Relaxed crystal structures

RbCaF3 (Pm-3m), relaxed in HSE06:
{"group": "Pm-3m", "cell": {"a": 4.479}, "sites": [["Rb", "1a", 0, 0, 0], ["Ca", "1b", 0.5, 0.5, 0.5], ["F", "3c", 0, 0.5, 0.5]]}

RbAlF4 (P4/mmm), relaxed in HSE06:
{"group": "P4/mmm", "cell": {"a": 3.672, "c": 6.351}, "sites": [["Rb", "1d", 0.5, 0.5, 0.5], ["Al", "1a", 0, 0, 0], ["F", "2f", 0, 0.5, 0], ["F", "2g", 0, 0, 0.2776]]}

RbBe2F5 (P321), relaxed in HSE06:
{"group": "P321", "cell": {"a": 4.688, "c": 6.39}, "sites": [["Rb", "1b", 0, 0, 0.5], ["Be", "2d", "1/3", "2/3", 0.0907], ["F", "2d", "1/3", "2/3", 0.3244], ["F", "3e", 0.3851, 0, 0]]}

RbHgF3 (P4/mmm), relaxed in HSE06:
{"group": "P4/mmm", "cell": {"a": 3.633, "c": 6.9}, "sites": [["Rb", "1d", 0.5, 0.5, 0.5], ["Hg", "1a", 0, 0, 0], ["F", "1c", 0.5, 0.5, 0], ["F", "2g", 0, 0, 0.2984]]}

RbCaF3 (P4/mmm), relaxed in HSE06:
{"group": "P4/mmm", "cell": {"a": 3.449, "c": 7.352}, "sites": [["Rb", "1d", 0.5, 0.5, 0.5], ["Ca", "1a", 0, 0, 0], ["F", "1c", 0.5, 0.5, 0], ["F", "2g", 0, 0, 0.2892]]}

Rb2HgF4 (P4/mmm), relaxed in HSE06:
{"group": "P4/mmm", "cell": {"a": 3.568, "c": 10.352}, "sites": [["Rb", "2h", 0.5, 0.5, 0.335], ["Hg", "1a", 0, 0, 0], ["F", "1c", 0.5, 0.5, 0], ["F", "2g", 0, 0, 0.2001], ["F", "1b", 0, 0, 0.5]]}

RbHg2F3 (P4/mmm), relaxed in HSE06:
{"group": "P4/mmm", "cell": {"a": 3.74, "c": 9.571}, "sites": [["Rb", "1d", 0.5, 0.5, 0.5], ["Hg", "2g", 0, 0, 0.1306], ["F", "1c", 0.5, 0.5, 0], ["F", "2g", 0, 0, 0.3516]]}

Rb2HgF4 (R3m), relaxed in HSE06:
{"group": "R3m", "cell": {"a": 4.19, "c": 30.333}, "sites": [["Hg", "3a", 0, 0, 0], ["Rb", "3a", 0, 0, 0.2168], ["Rb", "3a", 0, 0, 0.7793], ["F", "3a", 0, 0, 0.0685], ["F", "3a", 0, 0, 0.9316], ["F", "3a", 0, 0, 0.4995], ["F", "3a", 0, 0, 0.67]]}

Rb2HgF4 (R3m), relaxed in HSE06:
{"group": "R3m", "cell": {"a": 4.13, "c": 31.246}, "sites": [["Hg", "3a", 0, 0, 0], ["Rb", "3a", 0, 0, 0.5533], ["Rb", "3a", 0, 0, 0.782], ["F", "3a", 0, 0, 0.0669], ["F", "3a", 0, 0, 0.933], ["F", "3a", 0, 0, 0.1684], ["F", "3a", 0, 0, 0.3333]]}

Rb2HgF4 (Amm2), relaxed in HSE06:
{"group": "Amm2", "cell": {"a": 3.602, "b": 3.697, "c": 20.599}, "sites": [["Hg", "2a", 0, 0, 0], ["F", "2a", 0, 0, 0.0991], ["F", "2a", 0, 0, 0.8994], ["F", "2b", 0.5, 0, 0.4928], ["Rb", "2b", 0.5, 0, 0.6735], ["Rb", "2b", 0.5, 0, 0.3436], ["F", "2a", 0, 0, 0.244]]}

Rb2AlF5 (P4/mmm), relaxed in HSE06:
{"group": "P4/mmm", "cell": {"a": 6.274, "c": 3.768}, "sites": [["Al", "1a", 0, 0, 0], ["Rb", "2e", 0, 0.5, 0.5], ["F", "1b", 0, 0, 0.5], ["F", "4j", 0.2017, 0.2017, 0]]}

RbTlF4 (P4/mmm), relaxed in HSE06:
{"group": "P4/mmm", "cell": {"a": 4.356, "c": 6.835}, "sites": [["Rb", "1d", 0.5, 0.5, 0.5], ["Tl", "1a", 0, 0, 0], ["F", "2f", 0, 0.5, 0], ["F", "2g", 0, 0, 0.3046]]}
